Relaxed structures: Fm-3m NaCl(100) on P-4m2 Si3Ge(112) [diamond structure (110)]

8 cells of NaCl(100) on 3 of Si3Ge(112), with [011] along [11-1]; the film is strained by +4.5% and −1.2% in the plane and −0.5% along its normal. The learned potential PET-MAD placed the film on the substrate, for up to three pairs of terminations. DFT then relaxed up to 6 Å on each side of the interface, with the rest of the substrate held and the rest of the film rigid, and the same atoms of each slab alone.

The interface (56 Cl, 36 Ge, 12 H, 56 Na and 108 Si atoms), relaxed in r2SCAN+rVV10:
268
Lattice="0 7.7543 0 -16.4109 0 0 0 0 56" pbc="T T F"
H -12.831 1.839 6.824
H -7.36 1.839 6.824
H -1.89 1.839 6.824
H -15.883 3.796 6.809
H -10.412 3.796 6.809
H -4.942 3.796 6.809
H -12.786 5.804 6.793
H -7.316 5.804 6.793
H -1.846 5.804 6.793
H -15.926 7.722 6.836
H -10.456 7.722 6.836
H -4.986 7.722 6.836
Si -15.004 3.798 8.017
Si -9.533 3.798 8.017
Si -4.063 3.798 8.017
Ge -13.694 5.775 8.034
Ge -8.224 5.775 8.034
Ge -2.753 5.775 8.034
Si -13.688 1.865 8.05
Si -8.218 1.865 8.05
Si -2.747 1.865 8.05
Si -15.058 7.719 8.053
Si -9.588 7.719 8.053
Si -4.117 7.719 8.053
Si -12.296 1.853 9.937
Si -6.826 1.853 9.937
Si -1.355 1.853 9.937
Ge -16.405 3.818 9.945
Ge -10.935 3.818 9.945
Ge -5.465 3.818 9.945
Si -12.314 5.774 9.972
Si -6.844 5.774 9.972
Si -1.374 5.774 9.972
Si -10.944 7.686 9.965
Si -5.474 7.686 9.965
Si -0.004 7.686 9.965
Ge -13.676 1.874 11.889
Ge -8.206 1.874 11.889
Ge -2.736 1.874 11.889
Si -15.045 3.836 11.912
Si -9.575 3.836 11.912
Si -4.104 3.836 11.912
Si -13.674 5.747 11.893
Si -8.204 5.747 11.893
Si -2.733 5.747 11.893
Si -15.037 7.663 11.869
Si -9.567 7.663 11.869
Si -4.096 7.663 11.869
Si -12.308 1.885 13.845
Si -6.838 1.885 13.845
Si -1.368 1.885 13.845
Si -10.941 3.805 13.825
Si -5.47 3.805 13.825
Si 0 3.805 13.825
Si -12.308 5.724 13.806
Si -6.838 5.724 13.806
Si -1.368 5.724 13.806
Ge -10.941 7.682 13.825
Ge -5.47 7.682 13.825
Ge 0 7.682 13.825
Si -15.043 3.794 15.745
Si -9.573 3.794 15.745
Si -4.103 3.794 15.745
Si -13.676 1.875 15.764
Si -8.205 1.875 15.764
Si -2.735 1.875 15.764
Ge -13.676 5.752 15.764
Ge -8.205 5.752 15.764
Ge -2.735 5.752 15.764
Si -15.043 7.71 15.783
Si -9.573 7.71 15.783
Si -4.103 7.71 15.783
Si -12.308 1.865 17.683
Si -6.838 1.865 17.683
Si -1.368 1.865 17.683
Ge -10.941 3.823 17.703
Ge -5.47 3.823 17.703
Ge 0 3.823 17.703
Si -12.308 5.781 17.722
Si -6.838 5.781 17.722
Si -1.368 5.781 17.722
Si -10.941 7.7 17.703
Si -5.47 7.7 17.703
Si 0 7.7 17.703
Ge -13.676 1.893 19.641
Ge -8.205 1.893 19.641
Ge -2.735 1.893 19.641
Si -13.676 5.77 19.641
Si -8.205 5.77 19.641
Si -2.735 5.77 19.641
Si -15.043 7.69 19.622
Si -9.573 7.69 19.622
Si -4.103 7.69 19.622
Si -15.043 3.851 19.66
Si -9.573 3.851 19.66
Si -4.103 3.851 19.66
Si -12.308 1.922 21.599
Si -6.838 1.922 21.599
Si -1.368 1.922 21.599
Si -10.941 3.841 21.58
Si -5.47 3.841 21.58
Si 0 3.841 21.58
Si -12.308 5.76 21.56
Si -6.838 5.76 21.56
Si -1.368 5.76 21.56
Ge -10.941 7.718 21.58
Ge -5.47 7.718 21.58
Ge 0 7.718 21.58
Si -13.676 1.911 23.518
Si -8.205 1.911 23.518
Si -2.735 1.911 23.518
Si -15.043 3.831 23.499
Si -9.573 3.831 23.499
Si -4.103 3.831 23.499
Ge -13.676 5.789 23.518
Ge -8.205 5.789 23.518
Ge -2.735 5.789 23.518
Si -15.043 7.746 23.538
Si -9.573 7.746 23.538
Si -4.103 7.746 23.538
Si -1.353 1.892 25.428
Si -12.331 1.892 25.457
Si -6.837 1.893 25.45
Ge -16.378 3.843 25.48
Ge -10.94 3.839 25.467
Ge -5.433 3.836 25.492
Si -12.307 5.803 25.476
Si -6.812 5.799 25.478
Si -1.343 5.802 25.46
Si -16.397 7.729 25.465
Si -10.957 7.732 25.455
Si -5.459 7.731 25.472
Si -8.286 5.803 27.347
Ge -8.294 1.892 27.401
Ge -2.722 1.886 27.423
Si -13.7 5.803 27.412
Si -2.751 5.8 27.373
Si -15.08 7.716 27.417
Si -9.658 7.688 27.405
Si -4.127 7.705 27.418
Ge -13.664 1.898 27.465
Si -15.033 3.863 27.466
Si -9.614 3.883 27.454
Si -4.069 3.86 27.478
Si -6.45 1.882 28.834
Si -6.501 5.799 28.8
Si -0.974 5.791 28.849
Si -0.885 1.882 28.897
Si -11.947 5.802 28.949
Si -12.076 1.919 29.248
Si -5.378 3.861 29.442
Si -16.235 3.874 29.521
Si -10.774 3.872 29.504
Ge -10.699 7.719 29.586
Ge -5.258 7.695 29.581
Ge -16.138 7.673 29.651
Cl -13.086 1.93 31.236
Na -14.695 3.969 32.398
Na -10.053 3.978 32.442
Cl -8.192 1.903 32.544
Cl -12.469 5.798 32.495
Na -14.661 7.618 32.465
Na -10.042 7.581 32.503
Na -6.095 3.827 32.613
Cl -8.057 5.779 32.577
Cl -4.128 1.907 32.685
Cl -0.174 1.906 32.686
Na -2.191 3.835 32.682
Cl -4.123 5.78 32.691
Cl -0.249 5.794 32.718
Na -6.104 7.737 32.662
Na -2.2 7.735 32.68
Cl -10.361 3.824 35.249
Na -8.246 1.91 35.313
Cl -14.394 3.817 35.282
Na -12.403 5.779 35.266
Na -8.232 5.775 35.341
Cl -10.36 7.742 35.268
Cl -14.391 7.752 35.298
Na -12.389 1.911 35.45
Na -4.162 1.907 35.397
Na -0.095 1.907 35.377
Cl -6.228 3.837 35.398
Cl -2.121 3.842 35.438
Na -4.164 5.78 35.391
Na -0.093 5.782 35.398
Cl -6.232 7.726 35.409
Cl -2.123 7.724 35.438
Cl -12.378 1.906 38.136
Cl -8.275 1.906 38.136
Cl -4.173 1.906 38.136
Cl -0.07 1.906 38.136
Na -14.429 3.844 38.136
Na -10.327 3.844 38.136
Na -6.224 3.844 38.136
Na -2.121 3.844 38.136
Cl -12.378 5.783 38.136
Cl -8.275 5.783 38.136
Cl -4.173 5.783 38.136
Cl -0.07 5.783 38.136
Na -14.429 7.721 38.136
Na -10.327 7.721 38.136
Na -6.224 7.721 38.136
Na -2.121 7.721 38.136
Na -12.378 1.906 40.898
Na -8.275 1.906 40.898
Na -4.173 1.906 40.898
Na -0.07 1.906 40.898
Cl -14.429 3.844 40.898
Cl -10.327 3.844 40.898
Cl -6.224 3.844 40.898
Cl -2.121 3.844 40.898
Na -12.378 5.783 40.898
Na -8.275 5.783 40.898
Na -4.173 5.783 40.898
Na -0.07 5.783 40.898
Cl -14.429 7.721 40.898
Cl -10.327 7.721 40.898
Cl -6.224 7.721 40.898
Cl -2.121 7.721 40.898
Cl -12.378 1.906 43.661
Cl -8.275 1.906 43.661
Cl -4.173 1.906 43.661
Cl -0.07 1.906 43.661
Na -14.429 3.844 43.661
Na -10.327 3.844 43.661
Na -6.224 3.844 43.661
Na -2.121 3.844 43.661
Cl -12.378 5.783 43.661
Cl -8.275 5.783 43.661
Cl -4.173 5.783 43.661
Cl -0.07 5.783 43.661
Na -14.429 7.721 43.661
Na -10.327 7.721 43.661
Na -6.224 7.721 43.661
Na -2.121 7.721 43.661
Na -12.367 1.912 46.442
Na -8.265 1.912 46.442
Na -4.162 1.912 46.442
Na -0.059 1.912 46.442
Cl -14.43 3.843 46.411
Cl -10.327 3.843 46.411
Cl -6.224 3.843 46.411
Cl -2.121 3.843 46.411
Na -12.367 5.789 46.442
Na -8.265 5.789 46.442
Na -4.162 5.789 46.442
Na -0.059 5.789 46.442
Cl -14.43 7.721 46.411
Cl -10.327 7.721 46.411
Cl -6.224 7.721 46.411
Cl -2.121 7.721 46.411
Na -14.427 3.844 49.133
Na -10.325 3.844 49.133
Na -6.222 3.844 49.133
Na -2.119 3.844 49.133
Na -14.427 7.721 49.133
Na -10.325 7.721 49.133
Na -6.222 7.721 49.133
Na -2.119 7.721 49.133
Cl -12.377 1.903 49.236
Cl -8.274 1.903 49.236
Cl -4.171 1.903 49.236
Cl -0.069 1.903 49.236
Cl -12.377 5.78 49.236
Cl -8.274 5.78 49.236
Cl -4.171 5.78 49.236
Cl -0.069 5.78 49.236

The strained slab of Fm-3m NaCl(100) alone (56 Cl and 56 Na atoms), relaxed in r2SCAN+rVV10:
112
Lattice="0 7.7543 0 -16.4109 0 0 0 0 30.24" pbc="T T F"
Cl -12.388 1.898 6.785
Cl -8.284 1.894 6.785
Cl -4.181 1.901 6.788
Cl -0.079 1.899 6.786
Cl -12.387 5.774 6.784
Cl -8.287 5.77 6.787
Cl -4.181 5.778 6.787
Cl -0.076 5.775 6.785
Na -14.437 3.836 6.885
Na -10.337 3.834 6.888
Na -6.235 3.839 6.887
Na -2.128 3.84 6.887
Na -14.438 7.718 6.884
Na -10.332 7.708 6.89
Na -6.238 7.71 6.894
Na -2.133 7.716 6.89
Na -12.392 1.9 9.573
Na -8.285 1.901 9.57
Na -4.181 1.903 9.571
Na -0.077 1.898 9.572
Cl -14.439 3.838 9.607
Cl -10.339 3.837 9.604
Cl -6.235 3.84 9.605
Cl -2.131 3.838 9.607
Na -12.39 5.777 9.569
Na -8.287 5.775 9.574
Na -4.179 5.777 9.573
Na -0.075 5.775 9.571
Cl -14.439 7.714 9.606
Cl -10.337 7.715 9.604
Cl -6.234 7.717 9.605
Cl -2.128 7.714 9.607
Cl -12.389 1.9 12.356
Cl -8.286 1.9 12.356
Cl -4.183 1.9 12.356
Cl -0.08 1.9 12.356
Na -14.44 3.839 12.356
Na -10.337 3.839 12.356
Na -6.234 3.839 12.356
Na -2.132 3.839 12.356
Cl -12.389 5.777 12.356
Cl -8.286 5.777 12.356
Cl -4.183 5.777 12.356
Cl -0.08 5.777 12.356
Na -14.44 7.716 12.356
Na -10.337 7.716 12.356
Na -6.234 7.716 12.356
Na -2.132 7.716 12.356
Na -12.389 1.9 15.119
Na -8.286 1.9 15.119
Na -4.183 1.9 15.119
Na -0.08 1.9 15.119
Cl -14.44 3.839 15.119
Cl -10.337 3.839 15.119
Cl -6.234 3.839 15.119
Cl -2.132 3.839 15.119
Na -12.389 5.777 15.119
Na -8.286 5.777 15.119
Na -4.183 5.777 15.119
Na -0.08 5.777 15.119
Cl -14.44 7.716 15.119
Cl -10.337 7.716 15.119
Cl -6.234 7.716 15.119
Cl -2.132 7.716 15.119
Cl -12.389 1.9 17.881
Cl -8.286 1.9 17.881
Cl -4.183 1.9 17.881
Cl -0.08 1.9 17.881
Na -14.44 3.839 17.881
Na -10.337 3.839 17.881
Na -6.234 3.839 17.881
Na -2.132 3.839 17.881
Cl -12.389 5.777 17.881
Cl -8.286 5.777 17.881
Cl -4.183 5.777 17.881
Cl -0.08 5.777 17.881
Na -14.44 7.716 17.881
Na -10.337 7.716 17.881
Na -6.234 7.716 17.881
Na -2.132 7.716 17.881
Cl -14.44 3.838 20.632
Cl -10.337 3.838 20.632
Cl -6.235 3.838 20.632
Cl -2.132 3.838 20.632
Cl -14.44 7.715 20.632
Cl -10.337 7.715 20.632
Cl -6.235 7.715 20.632
Cl -2.132 7.715 20.632
Na -12.378 1.906 20.662
Na -8.275 1.906 20.662
Na -4.173 1.906 20.662
Na -0.07 1.906 20.662
Na -12.378 5.783 20.662
Na -8.275 5.783 20.662
Na -4.173 5.783 20.662
Na -0.07 5.783 20.662
Na -14.438 3.838 23.354
Na -10.335 3.838 23.354
Na -6.232 3.838 23.354
Na -2.13 3.838 23.354
Na -14.438 7.715 23.354
Na -10.335 7.715 23.354
Na -6.232 7.715 23.354
Na -2.13 7.715 23.354
Cl -12.387 1.898 23.456
Cl -8.285 1.898 23.456
Cl -4.182 1.898 23.456
Cl -0.079 1.898 23.456
Cl -12.387 5.775 23.456
Cl -8.285 5.775 23.456
Cl -4.182 5.775 23.456
Cl -0.079 5.775 23.456
